Relaxed structures: Ti4CoCu

Biaxial strain was applied to Ti4CoCu in the (110) plane. Positive strain is tensile. The atoms and the rest of the lattice relaxed, so that the only stress is the imposed one.

Ti4CoCu (P4/mmm), -1% biaxial strain in the (110) plane, spin-polarized, relaxed in PBEsol (VASP):
{"group": "Cmmm", "cell": {"a": 4.098, "b": 4.182, "c": 9.921}, "sites": [["Co", "2a", 0, 0, 0], ["Cu", "2c", 0, 0.5, 0.5], ["Ti", "4k", 0, 0, 0.3316], ["Ti", "4l", 0, 0.5, 0.1485]]}

Ti4CoCu (P4/mmm), -1% biaxial strain in the (110) plane, spin-polarized, relaxed in r2SCAN (VASP):
{"group": "Cmmm", "cell": {"a": 4.149, "b": 4.23, "c": 10.048}, "sites": [["Co", "2a", 0, 0, 0], ["Cu", "2c", 0, 0.5, 0.5], ["Ti", "4k", 0, 0, 0.3327], ["Ti", "4l", 0, 0.5, 0.1491]]}

Ti4CoCu (P4/mmm), -0.5% biaxial strain in the (110) plane, spin-polarized, relaxed in PBEsol (VASP):
{"group": "Cmmm", "cell": {"a": 4.119, "b": 4.161, "c": 9.971}, "sites": [["Co", "2a", 0, 0, 0], ["Cu", "2c", 0, 0.5, 0.5], ["Ti", "4k", 0, 0, 0.3314], ["Ti", "4l", 0, 0.5, 0.1483]]}

Ti4CoCu (P4/mmm), -0.5% biaxial strain in the (110) plane, spin-polarized, relaxed in r2SCAN (VASP):
{"group": "Cmmm", "cell": {"a": 4.17, "b": 4.21, "c": 10.098}, "sites": [["Co", "2a", 0, 0, 0], ["Cu", "2c", 0, 0.5, 0.5], ["Ti", "4k", 0, 0, 0.3325], ["Ti", "4l", 0, 0.5, 0.1489]]}

Ti4CoCu (P4/mmm), +0.5% biaxial strain in the (110) plane, spin-polarized, relaxed in PBEsol (VASP):
{"group": "Cmmm", "cell": {"a": 4.118, "b": 4.16, "c": 10.072}, "sites": [["Co", "2a", 0, 0, 0], ["Cu", "2c", 0, 0.5, 0.5], ["Ti", "4k", 0, 0, 0.3309], ["Ti", "4l", 0, 0.5, 0.1479]]}

Ti4CoCu (P4/mmm), +0.5% biaxial strain in the (110) plane, spin-polarized, relaxed in r2SCAN (VASP):
{"group": "Cmmm", "cell": {"a": 4.171, "b": 4.211, "c": 10.2}, "sites": [["Co", "2a", 0, 0, 0], ["Cu", "2c", 0, 0.5, 0.5], ["Ti", "4k", 0, 0, 0.3321], ["Ti", "4l", 0, 0.5, 0.1485]]}

Ti4CoCu (P4/mmm), +1% biaxial strain in the (110) plane, spin-polarized, relaxed in PBEsol (VASP):
{"group": "Cmmm", "cell": {"a": 4.097, "b": 4.181, "c": 10.122}, "sites": [["Co", "2a", 0, 0, 0], ["Cu", "2c", 0, 0.5, 0.5], ["Ti", "4k", 0, 0, 0.3307], ["Ti", "4l", 0, 0.5, 0.1476]]}

Ti4CoCu (P4/mmm), +1% biaxial strain in the (110) plane, spin-polarized, relaxed in r2SCAN (VASP):
{"group": "Cmmm", "cell": {"a": 4.152, "b": 4.232, "c": 10.251}, "sites": [["Co", "2a", 0, 0, 0], ["Cu", "2c", 0, 0.5, 0.5], ["Ti", "4k", 0, 0, 0.3318], ["Ti", "4l", 0, 0.5, 0.1483]]}

Ti4CoCu (P4/mmm), +1% biaxial strain in the (110) plane, other dimensions held, spin-polarized, relaxed in PBEsol (VASP):
{"group": "Cmmm", "cell": {"a": 4.14, "b": 4.181, "c": 10.122}, "sites": [["Co", "2a", 0, 0, 0], ["Cu", "2c", 0, 0.5, 0.5], ["Ti", "4k", 0, 0, 0.3306], ["Ti", "4l", 0, 0.5, 0.1476]]}

Ti4CoCu (P4/mmm), +1% biaxial strain in the (110) plane, other dimensions held, spin-polarized, relaxed in r2SCAN (VASP):
{"group": "Cmmm", "cell": {"a": 4.191, "b": 4.232, "c": 10.251}, "sites": [["Co", "2a", 0, 0, 0], ["Cu", "2c", 0, 0.5, 0.5], ["Ti", "4k", 0, 0, 0.3318], ["Ti", "4l", 0, 0.5, 0.1483]]}
